Relaxed structures from a DFT study of atomic S adsorbed on bare Ge(100), with buckled dimers (p(2×2))

They can include metastable forms and reference structures, such as a clean host or a free molecule. Learned potentials proposed many of the starting structures, and made any amorphous part.

A slab (Ge56H16S), relaxed in r2SCAN+rVV10 with the first 32 atoms held:
73
Lattice="11.3135 0 0 0 11.3135 0 0 0 27" pbc="T T F"
H 3.683 0.842 5.007
H 9.322 0.855 5
H 4.815 1.974 5.007
H 10.459 1.992 5
H 0.855 3.665 5
H 6.498 3.683 5.007
H 1.992 4.802 5
H 7.63 4.815 5.007
H 3.665 6.511 5
H 9.34 6.498 5.007
H 4.802 7.649 5
H 10.472 7.63 5.007
H 0.842 9.34 5.007
H 6.511 9.322 5
H 1.974 10.472 5.007
H 7.649 10.459 5
Ge 2.828 0 5.938
Ge 8.485 0 5.938
Ge 0 2.828 5.938
Ge 5.657 2.828 5.938
Ge 2.828 5.657 5.938
Ge 8.485 5.657 5.938
Ge 0 8.485 5.938
Ge 5.657 8.485 5.938
Ge 1.414 1.414 7.353
Ge 7.071 1.414 7.353
Ge 4.243 4.243 7.353
Ge 9.899 4.243 7.353
Ge 1.414 7.071 7.353
Ge 7.071 7.071 7.353
Ge 4.243 9.899 7.353
Ge 9.899 9.899 7.353
Ge 11.301 0.012 8.76
Ge 8.528 2.786 8.762
Ge 2.789 2.864 8.756
Ge 0.008 5.652 8.757
Ge 5.649 5.665 8.766
Ge 2.872 8.442 8.767
Ge 8.449 8.525 8.756
Ge 5.661 11.306 8.757
Ge 4.206 1.416 10.088
Ge 7.093 4.217 10.091
Ge 9.895 7.105 10.088
Ge 1.428 9.883 10.089
Ge 1.398 4.265 10.24
Ge 7.049 9.916 10.24
Ge 9.921 1.394 10.265
Ge 4.264 7.051 10.27
Ge 5.642 2.819 11.467
Ge 8.49 5.668 11.467
Ge 0.006 8.502 11.494
Ge 2.808 11.304 11.493
Ge 0.009 2.845 11.702
Ge 2.818 5.648 11.71
Ge 5.665 8.498 11.711
Ge 8.47 11.306 11.703
Ge 1.599 1.494 13.058
Ge 7.099 1.561 13.054
Ge 4.202 4.088 13.06
Ge 9.755 4.218 13.051
Ge 7.226 7.113 13.059
Ge 1.432 7.196 13.06
Ge 9.82 9.716 13.057
Ge 4.119 9.887 13.06
Ge 6.349 4.966 13.819
Ge 4.965 0.713 13.863
Ge 10.605 6.353 13.862
Ge 0.363 10.952 14.051
Ge 3.277 2.401 14.714
Ge 8.043 3.275 14.651
Ge 8.913 8.037 14.711
Ge 2.813 8.503 14.712
S 1.319 9.988 15.746
